Relaxed structures: Pm-3m Ca3BiN(110) on P-62m SrAs(10-10)

3 cells of Ca3BiN(110) on 2 of SrAs(10-10), with [1-11] along [1-210]; the film is strained by +4.5% and −2.2% in the plane and −0.4% along its normal. The learned potential PET-MAD placed the film on the substrate, for up to three pairs of terminations. DFT then relaxed up to 6 Å on each side of the interface, with the rest of the substrate held and the rest of the film rigid, and the same atoms of each slab alone.

The interface (48 As, 21 Bi, 63 Ca, 21 N and 48 Sr atoms), relaxed in r2SCAN+rVV10:
201
Lattice="0 8.2628 0 -12.4844 0 0 0 0 64.8" pbc="T T F"
Sr -9.363 2.33 6.672
Sr -3.121 2.33 6.672
As -11.238 0.028 6.764
As -7.496 0.028 6.759
As -4.996 0.028 6.764
As -1.254 0.028 6.759
Sr -6.241 5.605 6.9
Sr 0.001 5.605 6.9
As -10.617 4.143 8.958
As -8.106 4.144 8.955
As -4.375 4.143 8.958
As -1.864 4.144 8.955
Sr -6.246 1.588 9.112
Sr -0.003 1.588 9.112
Sr -9.364 7.087 9.052
Sr -3.122 7.087 9.052
Sr -6.242 5.413 11.264
Sr 0 5.413 11.264
As -11.208 0 11.429
As -7.519 0 11.429
As -4.966 0 11.429
As -1.277 0 11.429
Sr -9.363 2.665 11.585
Sr -3.121 2.665 11.585
Sr -9.363 6.796 13.659
Sr -3.121 6.796 13.659
As -11.208 4.131 13.815
As -7.519 4.131 13.815
As -4.966 4.131 13.815
As -1.277 4.131 13.815
Sr -6.242 1.282 13.979
Sr 0 1.282 13.979
As -10.609 0 16.2
As -8.118 0 16.2
As -4.367 0 16.2
As -1.875 0 16.2
Sr -9.363 2.934 16.2
Sr -3.121 2.934 16.2
Sr -6.242 5.699 16.2
Sr 0 5.699 16.2
Sr -6.242 1.282 18.42
Sr 0 1.282 18.42
As -11.208 4.131 18.585
As -7.519 4.131 18.585
As -4.966 4.131 18.585
As -1.277 4.131 18.585
Sr -9.363 6.796 18.74
Sr -3.121 6.796 18.74
Sr -9.363 2.665 20.815
Sr -3.121 2.665 20.815
As -11.208 0 20.97
As -7.519 0 20.97
As -4.966 0 20.97
As -1.277 0 20.97
Sr -6.242 5.413 21.135
Sr 0 5.413 21.135
Sr -6.242 1.568 23.356
Sr 0 1.568 23.356
As -10.609 4.131 23.356
As -8.118 4.131 23.356
As -4.367 4.131 23.356
As -1.875 4.131 23.356
Sr -9.363 7.065 23.356
Sr -3.121 7.065 23.356
Sr -6.242 5.413 25.576
Sr 0 5.413 25.576
As -11.208 0 25.741
As -7.519 0 25.741
As -4.966 0 25.741
As -1.277 0 25.741
Sr -9.363 2.665 25.896
Sr -3.121 2.665 25.896
Sr -9.363 6.796 27.971
Sr -3.121 6.796 27.971
As -11.208 4.131 28.126
As -7.519 4.131 28.126
As -4.966 4.131 28.126
As -1.277 4.131 28.126
Sr -6.242 1.282 28.291
Sr 0 1.282 28.291
Sr -9.363 2.86 30.439
Sr -0.025 5.819 30.386
Sr -3.12 2.933 30.478
Sr -6.224 5.644 30.45
As -8.082 8.217 30.549
As -4.396 8.23 30.544
As -10.611 0.009 30.687
As -1.886 0.067 30.66
As -11.257 4.128 32.543
As -7.479 3.916 32.723
As -4.988 3.989 32.726
As -1.301 4.357 32.732
Sr -6.194 1.161 32.901
Sr -9.11 6.503 32.923
Sr -0.164 1.422 33.069
Sr -3.362 6.686 33.084
Ca -9.484 3.172 34.779
Ca -3.083 3.197 34.869
Ca -12.003 5.693 34.877
Ca -6.221 3.691 35.705
Bi -4.35 0.42 35.896
N -8.762 1.812 36.325
Bi -8.727 5.977 36.269
Bi -0.137 3.054 36.401
N -4.15 4.535 36.366
N -0.196 7.185 36.377
Ca -10.623 0.37 36.495
Ca -2.342 6.014 36.552
Ca -7.333 0.533 37.603
Ca -1.311 0.494 37.851
Ca -5.455 5.989 37.872
Ca -9.518 3.178 38.062
Ca -3.425 3.178 38.102
Ca -11.652 5.913 38.11
Bi -6.442 3.199 39.632
N -6.416 7.328 39.61
Ca -4.386 0.408 39.716
N -2.315 1.776 39.692
Ca -0.195 3.133 39.72
N -10.612 4.552 39.743
Bi -2.297 5.947 39.747
Ca -8.515 6.017 39.653
Bi -10.63 0.423 39.767
Ca -7.488 0.428 41.402
Ca -1.246 0.428 41.402
Ca -9.569 3.182 41.402
Ca -3.327 3.182 41.402
Ca -11.65 5.936 41.402
Ca -5.408 5.936 41.402
Ca -10.61 0.428 43.12
Bi -4.367 0.428 43.12
N -8.529 1.805 43.12
Ca -6.448 3.182 43.12
Bi -0.206 3.182 43.12
N -4.367 4.559 43.12
Bi -8.529 5.936 43.12
Ca -2.287 5.936 43.12
N -0.206 7.314 43.12
Ca -7.488 0.428 44.837
Ca -1.246 0.428 44.837
Ca -9.569 3.182 44.837
Ca -3.327 3.182 44.837
Ca -11.65 5.936 44.837
Ca -5.408 5.936 44.837
Bi -10.61 0.428 46.555
Ca -4.367 0.428 46.555
N -2.287 1.805 46.555
Bi -6.448 3.182 46.555
Ca -0.206 3.182 46.555
N -10.61 4.559 46.555
Ca -8.529 5.936 46.555
Bi -2.287 5.936 46.555
N -6.448 7.314 46.555
Ca -7.488 0.428 48.273
Ca -1.246 0.428 48.273
Ca -9.569 3.182 48.273
Ca -3.327 3.182 48.273
Ca -11.65 5.936 48.273
Ca -5.408 5.936 48.273
Ca -10.61 0.428 49.99
Bi -4.367 0.428 49.99
N -8.529 1.805 49.99
Ca -6.448 3.182 49.99
Bi -0.206 3.182 49.99
N -4.367 4.559 49.99
Bi -8.529 5.936 49.99
Ca -2.287 5.936 49.99
N -0.206 7.314 49.99
Ca -7.488 0.428 51.708
Ca -1.246 0.428 51.708
Ca -9.569 3.182 51.708
Ca -3.327 3.182 51.708
Ca -11.65 5.936 51.708
Ca -5.408 5.936 51.708
Ca -4.371 0.41 53.412
Bi -10.633 0.471 53.386
N -2.289 1.798 53.393
Bi -6.471 3.225 53.386
Ca -0.21 3.164 53.412
N -10.612 4.553 53.393
Ca -8.532 5.918 53.412
Bi -2.31 5.979 53.386
N -6.45 7.307 53.393
Ca -7.549 0.496 54.973
Ca -3.387 3.25 54.973
Ca -11.71 6.005 54.973
Ca -1.327 0.513 55.305
Ca -9.65 3.268 55.305
Ca -5.488 6.022 55.305
Bi -4.497 0.476 56.843
Ca -10.7 0.551 56.808
N -8.445 1.703 56.782
Bi -0.335 3.23 56.843
Ca -6.539 3.305 56.808
N -4.283 4.457 56.782
Bi -8.658 5.984 56.843
Ca -2.377 6.06 56.808
N -0.122 7.212 56.782
Ca -7.466 0.303 58.163
Ca -3.305 3.057 58.163
Ca -11.628 5.811 58.163

The strained slab of Pm-3m Ca3BiN(110) alone (21 Bi, 63 Ca and 21 N atoms), relaxed in r2SCAN+rVV10:
105
Lattice="0 8.2628 0 -12.4844 0 0 0 0 38.4" pbc="T T F"
Ca -7.445 0.275 7.594
Ca -3.284 3.03 7.594
Ca -11.606 5.784 7.594
Ca -10.7 0.525 8.95
Bi -4.498 0.473 8.903
Bi -0.337 3.228 8.903
Ca -6.541 3.278 8.949
Bi -8.66 5.982 8.903
Ca -2.378 6.033 8.949
N -8.43 1.687 8.963
N -4.268 4.442 8.963
N -0.107 7.196 8.964
Ca -1.34 0.507 10.434
Ca -9.663 3.262 10.437
Ca -5.501 6.016 10.434
Ca -7.551 0.494 10.776
Ca -3.39 3.248 10.776
Ca -11.714 6.003 10.776
Ca -4.372 0.401 12.338
Bi -10.629 0.466 12.342
N -2.293 1.792 12.335
Bi -6.468 3.22 12.341
Ca -0.211 3.155 12.338
N -10.616 4.545 12.335
Ca -8.533 5.91 12.338
Bi -2.306 5.974 12.342
N -6.455 7.3 12.335
Ca -7.49 0.417 14.047
Ca -1.248 0.417 14.047
Ca -9.571 3.171 14.047
Ca -3.329 3.171 14.047
Ca -11.651 5.925 14.047
Ca -5.409 5.925 14.047
Ca -10.611 0.417 15.765
Bi -4.369 0.417 15.765
N -8.53 1.794 15.765
Ca -6.45 3.171 15.765
Bi -0.207 3.171 15.765
N -4.369 4.548 15.765
Bi -8.53 5.925 15.765
Ca -2.288 5.925 15.765
N -0.207 7.303 15.765
Ca -7.49 0.417 17.483
Ca -1.248 0.417 17.483
Ca -9.571 3.171 17.483
Ca -3.329 3.171 17.483
Ca -11.651 5.925 17.483
Ca -5.409 5.925 17.483
Bi -10.611 0.417 19.2
Ca -4.369 0.417 19.2
N -2.288 1.794 19.2
Bi -6.45 3.171 19.2
Ca -0.207 3.171 19.2
N -10.611 4.548 19.2
Ca -8.53 5.925 19.2
Bi -2.288 5.925 19.2
N -6.45 7.303 19.2
Ca -7.49 0.417 20.918
Ca -1.248 0.417 20.918
Ca -9.571 3.171 20.918
Ca -3.329 3.171 20.918
Ca -11.651 5.925 20.918
Ca -5.409 5.925 20.918
Ca -10.611 0.417 22.636
Bi -4.369 0.417 22.636
N -8.53 1.794 22.636
Ca -6.45 3.171 22.636
Bi -0.207 3.171 22.636
N -4.369 4.548 22.636
Bi -8.53 5.925 22.636
Ca -2.288 5.925 22.636
N -0.207 7.303 22.636
Ca -7.49 0.417 24.353
Ca -1.248 0.417 24.353
Ca -9.571 3.171 24.353
Ca -3.329 3.171 24.353
Ca -11.651 5.925 24.353
Ca -5.409 5.925 24.353
Bi -10.634 0.46 26.031
N -2.29 1.787 26.038
Bi -6.473 3.214 26.031
N -10.613 4.542 26.038
Bi -2.311 5.968 26.031
N -6.451 7.296 26.038
Ca -4.372 0.399 26.057
Ca -0.211 3.153 26.057
Ca -8.534 5.907 26.057
Ca -7.55 0.485 27.618
Ca -3.388 3.239 27.618
Ca -11.711 5.993 27.618
Ca -1.328 0.502 27.95
Ca -9.651 3.256 27.95
Ca -5.49 6.011 27.95
N -8.446 1.692 29.428
N -4.285 4.446 29.428
N -0.123 7.2 29.428
Ca -10.701 0.54 29.453
Bi -4.498 0.465 29.488
Bi -0.337 3.219 29.488
Ca -6.54 3.294 29.453
Bi -8.66 5.973 29.488
Ca -2.378 6.049 29.453
Ca -7.468 0.292 30.808
Ca -3.306 3.046 30.808
Ca -11.629 5.8 30.808
